Relaxed structures from a DFT study of the Si vacancy at the C core of the basal 90° Shockley partial in SiC (P63mc)

They can include metastable forms and reference structures, such as a clean host or a free molecule. Learned potentials proposed many of the starting structures, and made any amorphous part.

The defect in the dipole's cell (C448Si447, charge +1, net moment 1 μB), relaxed in r2SCAN:
895
Lattice="19.5527 -20.1928 -1.5565 17.7566 20.1928 1.5522 0 0 12.3107" pbc="T T T"
C 17.58 -17.965 -0.023
Si 19.368 -17.341 -0.022
C 19.452 -15.448 -0.019
Si 15.936 -14.797 -0.015
Si 21.238 -14.82 -0.022
C 15.968 -12.906 -0.013
C 21.28 -12.918 -0.02
Si 14.203 -12.278 -0.011
Si 19.508 -12.286 -0.017
Si 24.849 -12.308 -0.026
C 14.203 -10.404 -0.009
C 19.518 -10.394 -0.014
C 24.864 -10.399 -0.019
Si 12.429 -9.797 -0.003
Si 17.74 -9.765 -0.012
Si 23.082 -9.754 -0.017
Si 28.431 -9.765 -0.02
C 12.414 -7.923 0
C 17.718 -7.872 -0.01
C 23.075 -7.844 -0.013
C 28.443 -7.835 -0.013
Si 8.889 -7.365 -0.006
Si 14.172 -7.287 -0.004
Si 19.488 -7.24 -0.012
Si 24.857 -7.198 -0.013
Si 30.236 -7.208 -0.021
C 8.897 -5.512 -0.008
C 14.13 -5.407 -0.001
C 19.432 -5.349 -0.012
C 24.828 -5.286 -0.008
C 30.265 -5.291 -0.025
Si 10.64 -4.872 -0.004
Si 5.426 -4.797 -0.012
Si 15.873 -4.749 -0.007
Si 21.198 -4.705 -0.014
Si 32.087 -4.691 -0.015
Si 26.619 -4.619 0.027
C 10.634 -2.987 -0.005
C 5.535 -2.891 -0.022
C 15.764 -2.855 -0.006
C 21.076 -2.809 -0.018
C 32.171 -2.785 -0.021
Si 8.903 -2.455 0.02
Si 13.98 -2.254 -0.004
Si 3.824 -2.225 -0.002
Si 19.255 -2.197 -0.014
Si 24.636 -2.115 0.007
Si 30.379 -2.109 -0.033
C 4.142 -0.337 0.021
C 19.032 -0.312 -0.014
C 36.032 -0.302 -0.02
C 26.562 -2.684 0.087
Si 6.037 0.261 0.065
Si 27.165 0.536 0.367
Si 9.304 0.144 1.391
Si 25.071 0.535 1.399
C 8.937 2.042 1.433
C 20.23 -17.979 1.518
Si 22.03 -17.357 1.518
C 22.115 -15.462 1.517
C 16.805 -15.434 1.522
Si 18.581 -14.808 1.52
Si 23.91 -14.841 1.51
C 13.323 -12.884 1.528
C 18.621 -12.912 1.522
C 23.95 -12.934 1.514
Si 16.854 -12.282 1.524
Si 22.174 -12.291 1.519
C 11.547 -10.414 1.535
C 16.858 -10.398 1.526
C 22.189 -10.392 1.522
C 27.537 -10.414 1.518
Si 9.772 -9.812 1.538
Si 15.083 -9.779 1.53
Si 20.406 -9.76 1.525
Si 25.759 -9.754 1.52
C 9.766 -7.946 1.538
C 15.062 -7.895 1.532
C 20.389 -7.86 1.527
C 25.762 -7.833 1.525
Si 11.528 -7.324 1.538
Si 16.823 -7.257 1.53
Si 22.166 -7.224 1.525
Si 27.549 -7.189 1.531
C 6.249 -5.461 1.535
C 11.504 -5.45 1.541
C 16.769 -5.371 1.531
C 22.115 -5.329 1.526
C 27.558 -5.269 1.542
Si 8.021 -4.924 1.523
Si 13.242 -4.789 1.535
Si 18.523 -4.725 1.528
Si 23.89 -4.675 1.529
Si 29.388 -4.657 1.529
C 8.041 -3.087 1.502
C 2.913 -2.86 1.532
C 13.156 -2.896 1.536
C 18.4 -2.831 1.526
C 23.769 -2.78 1.53
C 29.458 -2.76 1.529
Si 11.389 -2.314 1.54
Si 16.598 -2.216 1.531
Si 21.93 -2.173 1.526
Si 33.127 -2.174 1.521
C 11.078 -0.433 1.514
C 1.373 -0.313 1.523
C 16.342 -0.333 1.531
C 21.676 -0.291 1.523
C 33.37 -0.282 1.492
Si 3.183 0.308 1.528
Si 14.506 0.28 1.536
Si 19.874 0.329 1.529
Si 35.172 0.336 1.511
Si 29.927 0.393 1.519
C 3.351 2.198 1.532
C 14.357 2.171 1.529
C 19.711 2.221 1.532
C 24.904 2.387 1.548
Si 10.735 2.735 1.501
Si 5.165 2.803 1.532
Si 16.136 2.817 1.531
Si 21.458 2.866 1.534
Si 31.856 2.892 1.539
C 10.669 4.636 1.521
C 5.241 4.699 1.526
C 16.053 4.707 1.533
C 21.386 4.751 1.542
C 31.918 4.778 1.54
Si 7.048 5.301 1.504
Si 12.456 5.303 1.529
Si 17.827 5.354 1.536
Si 28.421 5.456 1.548
C 7.074 7.221 1.521
C 12.434 7.214 1.534
C 17.791 7.25 1.539
C 23.113 7.285 1.55
C 28.422 7.321 1.546
Si 10.649 7.846 1.531
Si 16.007 7.868 1.538
Si 21.337 7.889 1.545
C 10.655 9.764 1.536
C 16.005 9.763 1.54
C 21.327 9.769 1.545
Si 14.228 10.399 1.539
Si 19.558 10.4 1.544
Si 24.866 10.384 1.549
C 14.255 12.306 1.543
C 19.578 12.294 1.546
C 24.867 12.256 1.549
Si 16.045 12.931 1.544
Si 21.352 12.908 1.547
C 16.107 14.826 1.546
C 21.406 14.796 1.548
Si 17.904 15.455 1.546
C 18.026 17.352 1.545
Si 16.272 17.996 1.544
Si 6.363 -2.361 1.56
Si 27.662 -2.094 1.603
C 30.081 2.287 1.555
Si 26.657 2.99 1.6
C 26.659 4.847 1.574
Si 23.139 5.405 1.55
Si 26.647 7.914 1.554
C 26.642 9.778 1.55
C 28.155 -0.24 1.732
C 6.749 -0.528 1.76
C 8.217 -0.581 2.596
Si 8.791 -2.389 3.012
Si 24.678 -2.119 3.039
C 24.4 -0.237 2.995
C 30.825 -0.25 3.009
Si 22.543 0.361 3.041
Si 32.57 0.359 3.046
Si 7.904 2.719 2.992
C 7.943 4.634 3.024
C 17.577 -17.965 3.059
Si 19.366 -17.341 3.06
C 19.451 -15.448 3.06
Si 15.947 -14.783 3.063
Si 21.237 -14.819 3.057
C 15.974 -12.898 3.065
C 21.28 -12.918 3.058
Si 14.205 -12.279 3.068
Si 19.508 -12.287 3.061
Si 24.851 -12.309 3.053
C 14.204 -10.405 3.07
C 19.518 -10.395 3.064
C 24.865 -10.399 3.059
Si 12.429 -9.797 3.071
Si 17.74 -9.767 3.066
Si 23.082 -9.754 3.061
Si 28.431 -9.764 3.061
C 12.415 -7.924 3.07
C 17.718 -7.874 3.068
C 23.075 -7.844 3.064
C 28.442 -7.835 3.07
Si 8.883 -7.352 3.078
Si 14.172 -7.287 3.069
Si 19.487 -7.241 3.066
Si 24.858 -7.199 3.064
Si 30.236 -7.209 3.072
C 8.881 -5.493 3.074
C 14.13 -5.407 3.068
C 19.43 -5.351 3.066
C 24.831 -5.289 3.064
C 30.267 -5.291 3.08
Si 5.408 -4.817 3.087
Si 10.618 -4.84 3.072
Si 15.871 -4.748 3.069
Si 21.195 -4.707 3.065
Si 32.094 -4.698 3.071
Si 26.622 -4.621 3.071
C 5.492 -2.936 3.097
C 10.565 -2.942 3.07
C 15.758 -2.853 3.068
C 21.07 -2.814 3.064
C 32.191 -2.803 3.074
C 26.57 -2.688 3.073
Si 13.968 -2.253 3.077
Si 3.784 -2.241 3.083
Si 19.251 -2.198 3.065
Si 30.418 -2.113 3.065
C 13.647 -0.373 3.104
C 3.961 -0.343 3.085
C 19.016 -0.314 3.059
C 36.013 -0.301 3.061
Si 11.777 0.22 3.144
Si 0.513 0.323 3.071
Si 5.737 0.251 3.121
Si 17.209 0.31 3.065
C 6.046 2.137 3.054
C 11.636 2.11 3.07
C 17.05 2.202 3.068
C 22.344 2.248 3.075
C 32.711 2.254 3.071
C 27.523 2.376 3.146
Si 13.435 2.778 3.073
Si 18.81 2.842 3.069
Si 24.063 2.93 3.097
Si 34.485 2.869 3.069
Si 29.273 2.997 3.09
C 13.362 4.673 3.07
C 18.728 4.73 3.074
C 24.023 4.803 3.1
C 29.296 4.85 3.082
Si 9.748 5.271 3.058
Si 15.146 5.332 3.073
Si 20.491 5.374 3.079
Si 25.776 5.445 3.108
Si 31.067 5.434 3.08
C 9.752 7.198 3.068
C 15.114 7.235 3.076
C 20.457 7.264 3.083
C 25.765 7.313 3.096
Si 7.974 7.859 3.065
Si 13.327 7.855 3.075
Si 18.677 7.879 3.079
Si 23.989 7.905 3.09
Si 29.307 7.914 3.086
C 13.329 9.762 3.078
C 18.671 9.767 3.081
C 23.981 9.773 3.088
Si 11.551 10.415 3.077
Si 16.898 10.4 3.08
Si 22.208 10.391 3.085
C 11.57 12.339 3.081
C 16.923 12.299 3.083
C 22.214 12.272 3.087
Si 13.37 12.949 3.08
Si 18.704 12.922 3.085
Si 23.984 12.862 3.087
C 13.419 14.85 3.082
C 18.765 14.813 3.086
Si 20.55 15.435 3.087
Si 15.231 15.468 3.084
C 15.342 17.366 3.082
Si 18.929 17.983 3.083
Si 27.874 0.563 3.439
Si 8.267 0.216 4.326
Si 29.972 0.537 4.468
C 8.761 2.075 4.516
C 20.232 -17.976 4.6
Si 22.032 -17.353 4.6
C 22.116 -15.46 4.596
C 16.803 -15.435 4.601
Si 18.581 -14.809 4.6
Si 23.912 -14.839 4.59
C 13.319 -12.89 4.607
C 18.621 -12.913 4.601
C 23.951 -12.934 4.592
Si 16.854 -12.282 4.604
Si 22.175 -12.291 4.597
C 11.546 -10.41 4.61
C 16.858 -10.398 4.606
C 22.189 -10.392 4.6
C 27.536 -10.417 4.597
Si 9.77 -9.807 4.616
Si 15.083 -9.777 4.607
Si 20.407 -9.759 4.602
Si 25.759 -9.755 4.599
C 9.763 -7.938 4.618
C 15.061 -7.892 4.608
C 20.391 -7.859 4.604
C 25.761 -7.832 4.604
Si 11.529 -7.329 4.605
Si 16.822 -7.257 4.606
Si 22.169 -7.222 4.603
Si 27.545 -7.18 4.609
C 6.257 -5.455 4.622
C 11.509 -5.463 4.598
C 16.767 -5.371 4.607
C 22.122 -5.324 4.603
C 27.536 -5.245 4.621
Si 8.016 -4.872 4.609
Si 13.248 -4.802 4.608
Si 18.522 -4.725 4.605
Si 23.901 -4.668 4.602
Si 29.342 -4.606 4.605
C 8.045 -3.014 4.591
C 2.908 -2.858 4.631
C 13.172 -2.919 4.606
C 18.399 -2.832 4.604
C 23.804 -2.765 4.593
C 29.341 -2.632 4.601
Si 11.409 -2.368 4.628
Si 6.366 -2.287 4.631
Si 16.598 -2.218 4.608
Si 21.942 -2.171 4.595
Si 33.138 -2.175 4.605
C 1.355 -0.313 4.624
C 16.364 -0.333 4.608
C 21.679 -0.292 4.57
C 33.371 -0.283 4.601
Si 3.156 0.307 4.64
Si 14.544 0.283 4.62
Si 19.876 0.329 4.587
Si 35.171 0.336 4.609
Si 25.111 0.387 4.594
C 3.353 2.197 4.616
C 14.372 2.174 4.606
C 19.707 2.221 4.606
C 24.951 2.286 4.628
C 30.139 2.389 4.618
Si 10.656 2.679 4.591
Si 5.173 2.804 4.608
Si 16.143 2.821 4.608
Si 21.452 2.866 4.61
Si 31.89 2.934 4.613
C 10.64 4.609 4.601
C 5.244 4.7 4.603
C 16.057 4.71 4.611
C 21.384 4.753 4.618
C 26.656 4.833 4.649
C 31.938 4.807 4.616
Si 7.051 5.295 4.588
Si 12.44 5.29 4.607
Si 17.83 5.356 4.614
Si 23.133 5.418 4.627
Si 28.421 5.445 4.631
C 7.076 7.218 4.602
C 12.428 7.208 4.611
C 17.792 7.251 4.618
C 23.109 7.294 4.628
C 28.421 7.315 4.626
Si 10.647 7.849 4.609
Si 16.008 7.869 4.616
Si 21.334 7.892 4.623
Si 26.647 7.914 4.633
C 10.655 9.766 4.614
C 16.005 9.764 4.618
C 21.325 9.77 4.625
C 26.641 9.777 4.63
Si 14.228 10.402 4.617
Si 19.555 10.399 4.622
Si 24.865 10.385 4.628
C 14.254 12.309 4.62
C 19.573 12.29 4.624
C 24.865 12.258 4.628
Si 16.045 12.931 4.622
Si 21.346 12.901 4.627
C 16.105 14.826 4.624
C 21.392 14.784 4.63
Si 17.903 15.455 4.626
C 18.023 17.354 4.627
Si 16.266 17.995 4.623
Si 27.378 -2.064 4.669
C 6.531 -0.389 4.661
Si 26.663 2.972 4.673
C 10.968 -0.536 4.788
C 26.888 -0.233 4.794
C 9.438 -0.567 5.472
Si 8.991 -2.372 6.035
C 17.581 -17.964 6.136
Si 19.369 -17.339 6.139
C 19.453 -15.447 6.138
Si 15.936 -14.796 6.14
Si 21.239 -14.819 6.137
C 15.968 -12.906 6.141
C 21.281 -12.918 6.137
Si 14.203 -12.278 6.144
Si 19.509 -12.286 6.139
Si 24.852 -12.313 6.134
C 14.203 -10.404 6.146
C 19.519 -10.394 6.141
C 24.866 -10.402 6.137
Si 12.429 -9.796 6.148
Si 17.74 -9.766 6.143
Si 23.083 -9.755 6.139
Si 28.431 -9.765 6.137
C 12.414 -7.924 6.146
C 17.718 -7.873 6.144
C 23.075 -7.845 6.142
C 28.443 -7.835 6.143
Si 14.171 -7.288 6.148
Si 19.488 -7.24 6.143
Si 24.858 -7.198 6.143
Si 30.236 -7.208 6.135
C 14.129 -5.409 6.149
C 19.432 -5.35 6.143
C 24.828 -5.286 6.147
C 30.265 -5.291 6.131
Si 15.872 -4.75 6.146
Si 21.198 -4.705 6.141
Si 32.087 -4.691 6.141
C 10.659 -3.063 6.149
C 15.761 -2.857 6.147
C 21.078 -2.81 6.137
C 32.171 -2.785 6.135
Si 19.258 -2.197 6.14
Si 30.38 -2.109 6.122
C 19.041 -0.312 6.137
C 24.224 -0.26 6.097
C 36.025 -0.302 6.146
C 30.647 -0.218 6.075
Si 17.227 0.311 6.143
Si 22.478 0.352 6.121
Si 32.503 0.369 6.119
C 11.651 2.104 6.131
C 17.054 2.203 6.146
C 22.335 2.247 6.145
Si 7.904 2.725 6.098
Si 13.44 2.784 6.138
Si 18.814 2.842 6.148
C 7.947 4.636 6.13
C 13.364 4.677 6.144
Si 9.749 5.275 6.139
Si 15.147 5.334 6.148
C 9.754 7.2 6.146
Si 7.975 7.856 6.146
Si 8.88 -7.335 6.157
C 8.888 -5.469 6.153
Si 10.652 -4.893 6.152
Si 5.43 -4.783 6.163
Si 26.619 -4.619 6.182
C 5.535 -2.894 6.181
C 26.562 -2.684 6.242
Si 13.975 -2.257 6.152
Si 3.813 -2.224 6.175
Si 24.637 -2.115 6.162
C 13.718 -0.372 6.168
C 4.021 -0.329 6.19
Si 11.889 0.21 6.205
Si 0.512 0.325 6.163
Si 5.851 0.283 6.208
C 6.057 2.168 6.152
C 32.699 2.255 6.151
C 27.509 2.353 6.225
Si 24.057 2.934 6.151
Si 29.264 2.945 6.173
Si 34.481 2.866 6.152
C 18.731 4.73 6.153
C 24.02 4.804 6.158
C 29.289 4.819 6.168
Si 20.493 5.375 6.158
Si 25.776 5.442 6.182
Si 31.059 5.423 6.158
C 15.115 7.236 6.153
C 20.458 7.265 6.162
C 25.764 7.311 6.172
Si 13.327 7.854 6.15
Si 18.678 7.88 6.159
Si 23.989 7.906 6.168
Si 29.306 7.918 6.162
C 13.331 9.76 6.154
C 18.671 9.768 6.161
C 23.982 9.776 6.167
Si 11.553 10.41 6.155
Si 16.898 10.4 6.159
Si 22.209 10.395 6.164
C 11.576 12.328 6.159
C 16.923 12.299 6.162
C 22.218 12.276 6.165
Si 13.372 12.947 6.161
Si 18.704 12.923 6.164
Si 23.989 12.87 6.169
C 13.425 14.846 6.164
C 18.764 14.815 6.168
Si 20.55 15.437 6.173
Si 15.234 15.467 6.164
C 15.349 17.365 6.165
Si 18.924 17.984 6.175
Si 27.164 0.536 6.523
Si 9.097 0.166 7.268
Si 25.07 0.534 7.554
C 8.909 2.045 7.604
C 20.235 -17.975 7.68
Si 22.038 -17.354 7.68
C 22.117 -15.46 7.677
C 16.804 -15.432 7.677
Si 18.58 -14.806 7.676
Si 23.914 -14.845 7.672
C 13.322 -12.883 7.684
C 18.621 -12.911 7.677
C 23.95 -12.937 7.673
Si 16.853 -12.282 7.679
Si 22.175 -12.292 7.676
C 11.547 -10.41 7.689
C 16.858 -10.398 7.681
C 22.189 -10.393 7.678
C 27.538 -10.416 7.675
Si 9.77 -9.808 7.691
Si 15.083 -9.779 7.685
Si 20.406 -9.76 7.68
Si 25.76 -9.756 7.676
C 9.765 -7.94 7.69
C 15.061 -7.895 7.686
C 20.389 -7.86 7.682
C 25.762 -7.834 7.681
Si 11.534 -7.338 7.691
Si 16.823 -7.258 7.684
Si 22.166 -7.225 7.681
Si 27.549 -7.189 7.686
C 11.517 -5.483 7.694
C 6.3 -5.403 7.697
C 16.769 -5.372 7.684
C 22.116 -5.33 7.682
C 27.558 -5.269 7.698
Si 8.076 -4.796 7.7
Si 13.244 -4.796 7.688
Si 18.524 -4.726 7.682
Si 23.89 -4.675 7.684
Si 29.387 -4.657 7.684
C 2.922 -2.853 7.708
C 8.196 -2.859 7.71
C 13.161 -2.904 7.688
C 18.405 -2.833 7.68
C 23.769 -2.781 7.685
C 29.457 -2.76 7.684
Si 11.382 -2.343 7.689
Si 6.473 -2.236 7.688
Si 16.606 -2.218 7.683
Si 21.931 -2.174 7.681
Si 33.125 -2.174 7.679
C 10.987 -0.47 7.714
C 6.857 -0.381 7.659
C 1.374 -0.31 7.708
C 16.383 -0.332 7.685
C 21.679 -0.292 7.678
C 33.369 -0.281 7.652
Si 3.187 0.314 7.718
Si 14.57 0.282 7.692
Si 19.879 0.329 7.684
Si 35.17 0.337 7.675
Si 29.927 0.393 7.674
C 3.355 2.204 7.697
C 14.37 2.174 7.681
C 19.712 2.221 7.687
C 30.081 2.287 7.71
C 24.903 2.387 7.703
Si 10.72 2.725 7.662
Si 5.17 2.816 7.684
Si 16.143 2.822 7.684
Si 21.459 2.866 7.689
Si 31.856 2.892 7.695
C 10.665 4.633 7.676
C 5.243 4.706 7.686
C 16.057 4.711 7.688
C 21.387 4.751 7.697
C 26.659 4.847 7.729
C 31.918 4.779 7.695
Si 7.054 5.288 7.677
Si 12.452 5.302 7.683
Si 17.829 5.356 7.692
Si 23.139 5.406 7.706
Si 28.421 5.457 7.703
C 7.078 7.213 7.687
C 12.434 7.214 7.689
C 17.792 7.252 7.696
C 23.113 7.286 7.706
C 28.421 7.323 7.701
Si 10.649 7.846 7.688
Si 16.007 7.869 7.694
Si 21.338 7.892 7.702
Si 26.646 7.916 7.709
C 10.655 9.765 7.693
C 16.005 9.764 7.697
C 21.33 9.774 7.704
C 26.64 9.779 7.706
Si 14.228 10.399 7.696
Si 19.559 10.402 7.7
Si 24.866 10.391 7.707
C 14.255 12.306 7.7
C 19.58 12.296 7.703
C 24.868 12.265 7.708
Si 16.045 12.931 7.701
Si 21.356 12.913 7.705
C 16.106 14.826 7.704
C 21.41 14.799 7.711
Si 17.903 15.455 7.708
C 18.023 17.352 7.714
Si 16.269 17.996 7.706
Si 27.661 -2.094 7.758
Si 26.657 2.99 7.755
C 28.155 -0.24 7.887
C 17.576 -17.963 9.214
Si 19.365 -17.337 9.214
C 19.449 -15.445 9.215
Si 15.946 -14.782 9.218
Si 21.236 -14.817 9.213
C 15.974 -12.898 9.22
C 21.279 -12.917 9.214
Si 14.205 -12.279 9.224
Si 19.507 -12.286 9.217
Si 24.853 -12.313 9.209
C 14.205 -10.406 9.225
C 19.518 -10.394 9.219
C 24.867 -10.402 9.215
Si 12.431 -9.799 9.229
Si 17.739 -9.767 9.221
Si 23.083 -9.755 9.217
Si 28.432 -9.764 9.216
C 12.417 -7.928 9.231
C 17.717 -7.874 9.223
C 23.076 -7.845 9.219
C 28.443 -7.835 9.225
Si 8.886 -7.341 9.226
Si 14.174 -7.288 9.225
Si 19.487 -7.241 9.221
Si 24.858 -7.199 9.219
Si 30.236 -7.208 9.227
C 8.897 -5.475 9.231
C 14.133 -5.409 9.224
C 19.431 -5.351 9.222
C 24.83 -5.289 9.22
C 30.266 -5.291 9.236
Si 10.652 -4.877 9.232
Si 5.446 -4.768 9.234
Si 15.875 -4.75 9.223
Si 21.196 -4.707 9.22
Si 32.093 -4.698 9.226
Si 26.622 -4.621 9.226
C 10.667 -3.032 9.244
C 5.577 -2.862 9.234
C 15.768 -2.857 9.221
C 21.072 -2.815 9.219
C 32.189 -2.803 9.23
C 26.57 -2.688 9.229
Si 13.983 -2.255 9.22
Si 3.845 -2.218 9.233
Si 19.255 -2.199 9.221
Si 24.677 -2.119 9.194
Si 30.416 -2.113 9.221
C 13.707 -0.372 9.22
C 4.114 -0.328 9.235
C 19.027 -0.315 9.217
C 36.017 -0.299 9.225
C 24.4 -0.237 9.151
C 30.822 -0.25 9.165
Si 11.862 0.209 9.196
Si 0.522 0.327 9.241
Si 5.979 0.288 9.199
Si 17.227 0.31 9.223
Si 22.542 0.361 9.197
Si 32.567 0.36 9.202
C 11.654 2.101 9.206
C 6.078 2.163 9.203
C 17.055 2.203 9.223
C 22.344 2.248 9.23
C 32.71 2.254 9.227
Si 7.924 2.655 9.167
Si 13.444 2.781 9.22
Si 18.813 2.844 9.224
Si 34.484 2.871 9.226
Si 29.273 2.997 9.245
C 7.964 4.592 9.208
C 13.364 4.673 9.223
C 18.73 4.731 9.23
C 29.295 4.85 9.237
Si 9.752 5.259 9.216
Si 15.147 5.333 9.228
Si 20.492 5.376 9.235
Si 31.066 5.434 9.235
C 9.754 7.191 9.226
C 15.114 7.235 9.232
C 20.457 7.266 9.238
Si 7.977 7.856 9.225
Si 13.325 7.852 9.231
Si 18.678 7.882 9.236
Si 23.99 7.907 9.245
Si 29.307 7.917 9.241
C 13.329 9.76 9.234
C 18.673 9.77 9.238
C 23.983 9.777 9.243
Si 11.551 10.414 9.233
Si 16.899 10.401 9.236
Si 22.216 10.404 9.242
C 11.57 12.339 9.237
C 16.926 12.301 9.239
C 22.233 12.294 9.243
Si 13.369 12.949 9.237
Si 18.708 12.926 9.241
Si 24.008 12.9 9.246
C 13.418 14.85 9.238
C 18.771 14.817 9.245
Si 20.558 15.444 9.249
Si 15.23 15.468 9.241
C 15.34 17.367 9.242
C 27.522 2.376 9.301
Si 24.063 2.93 9.253
C 24.023 4.802 9.255
Si 25.776 5.445 9.263
C 25.765 7.313 9.251
Si 18.935 17.987 9.253
Si 9.014 -2.306 9.386
Si 27.873 0.563 9.595
C 9.469 -0.596 10.34
C 8.447 0.31 10.642
Si 29.97 0.538 10.623
C 20.235 -17.975 10.748
Si 22.036 -17.354 10.748
C 22.116 -15.461 10.748
Si 23.912 -14.845 10.743
C 23.95 -12.937 10.746
C 23.803 -2.765 10.749
C 10.979 -0.503 10.684
C 21.679 -0.292 10.728
Si 19.876 0.328 10.747
Si 25.111 0.387 10.75
C 8.753 1.868 10.744
Si 10.677 2.629 10.74
Si 7.06 5.28 10.747
C 16.801 -15.434 10.756
Si 18.579 -14.808 10.755
C 13.319 -12.891 10.763
C 18.62 -12.912 10.756
Si 16.853 -12.282 10.76
Si 22.174 -12.292 10.752
C 11.548 -10.412 10.767
C 16.858 -10.397 10.761
C 22.189 -10.392 10.755
C 27.537 -10.417 10.751
Si 9.772 -9.812 10.766
Si 15.083 -9.777 10.764
Si 20.407 -9.759 10.758
Si 25.76 -9.755 10.754
C 9.768 -7.946 10.763
C 15.061 -7.892 10.766
C 20.391 -7.858 10.759
C 25.761 -7.831 10.759
Si 11.533 -7.334 10.77
Si 16.823 -7.257 10.763
Si 22.168 -7.222 10.758
Si 27.545 -7.18 10.764
C 6.267 -5.452 10.768
C 11.519 -5.468 10.774
C 16.768 -5.371 10.763
C 22.122 -5.324 10.759
C 27.536 -5.245 10.776
Si 8.032 -4.895 10.775
Si 13.257 -4.804 10.767
Si 18.523 -4.726 10.761
Si 23.901 -4.668 10.757
Si 29.341 -4.606 10.76
C 8.093 -3.042 10.797
C 13.198 -2.919 10.769
C 2.93 -2.847 10.767
C 18.401 -2.833 10.76
C 29.34 -2.632 10.756
Si 11.45 -2.364 10.759
Si 6.471 -2.241 10.77
Si 16.601 -2.218 10.762
Si 21.942 -2.171 10.752
Si 33.136 -2.175 10.76
Si 27.378 -2.064 10.824
C 1.412 -0.31 10.773
C 6.931 -0.278 10.752
C 16.372 -0.333 10.76
C 33.369 -0.282 10.756
Si 3.25 0.309 10.781
Si 14.557 0.282 10.754
Si 35.168 0.338 10.764
C 3.378 2.197 10.773
C 14.377 2.174 10.756
C 19.707 2.221 10.763
C 24.95 2.286 10.784
C 30.138 2.389 10.773
Si 5.199 2.789 10.768
Si 16.147 2.821 10.761
Si 21.452 2.866 10.766
Si 31.889 2.935 10.769
Si 26.663 2.972 10.828
C 10.633 4.577 10.753
C 5.253 4.688 10.765
C 16.059 4.71 10.765
C 21.384 4.753 10.773
C 26.657 4.834 10.804
C 31.937 4.808 10.771
Si 12.439 5.276 10.76
Si 17.83 5.356 10.769
Si 23.133 5.418 10.782
Si 28.421 5.446 10.786
C 7.079 7.209 10.758
C 12.425 7.199 10.766
C 17.793 7.252 10.773
C 23.11 7.294 10.782
C 28.422 7.316 10.782
Si 10.647 7.845 10.764
Si 16.008 7.869 10.771
Si 21.335 7.896 10.777
Si 26.647 7.914 10.787
C 10.655 9.764 10.77
C 16.006 9.765 10.774
C 21.329 9.776 10.777
C 26.641 9.777 10.783
Si 14.228 10.401 10.772
Si 19.56 10.405 10.777
Si 24.868 10.39 10.781
C 14.255 12.309 10.775
C 19.584 12.299 10.779
C 24.871 12.264 10.782
Si 16.046 12.932 10.777
Si 21.361 12.918 10.781
C 16.106 14.827 10.779
C 21.422 14.809 10.784
Si 17.904 15.457 10.782
C 18.023 17.355 10.786
Si 16.267 17.997 10.782
C 26.888 -0.233 10.949
C 30.646 -0.218 12.23
C 13.681 -0.373 12.277
C 24.224 -0.26 12.254
Si 11.848 0.222 12.254
Si 0.524 0.326 12.299
Si 17.214 0.31 12.303
Si 22.478 0.352 12.278
Si 32.501 0.37 12.274
C 6.092 2.146 12.334
C 11.664 2.108 12.276
C 17.051 2.202 12.304
C 22.335 2.247 12.301
C 32.698 2.256 12.305
Si 7.923 2.692 12.27
Si 13.449 2.782 12.289
Si 18.812 2.84 12.304
Si 24.057 2.934 12.306
Si 29.264 2.945 12.328
Si 34.479 2.868 12.306
C 7.957 4.613 12.28
C 13.366 4.674 12.299
C 18.729 4.729 12.308
C 24.02 4.804 12.313
C 29.289 4.819 12.323
Si 9.751 5.263 12.29
Si 15.148 5.333 12.303
Si 20.492 5.374 12.312
Si 25.776 5.442 12.337
Si 31.059 5.423 12.313
C 9.754 7.193 12.3
C 15.115 7.234 12.308
C 20.457 7.265 12.315
C 25.764 7.311 12.327
Si 7.976 7.856 12.298
Si 13.326 7.851 12.304
Si 18.678 7.881 12.313
Si 23.989 7.905 12.322
Si 29.307 7.917 12.319
C 13.331 9.758 12.308
C 18.672 9.77 12.314
C 23.982 9.775 12.319
Si 11.554 10.409 12.309
Si 16.899 10.401 12.313
Si 22.21 10.395 12.318
C 11.576 12.327 12.314
C 16.926 12.301 12.315
C 22.221 12.278 12.32
Si 13.372 12.946 12.316
Si 18.708 12.926 12.317
Si 23.992 12.871 12.32
C 13.424 14.846 12.319
C 18.772 14.818 12.319
Si 20.559 15.446 12.32
Si 15.233 15.467 12.318
C 15.347 17.365 12.32
Si 18.943 17.988 12.32
C 27.509 2.353 12.38
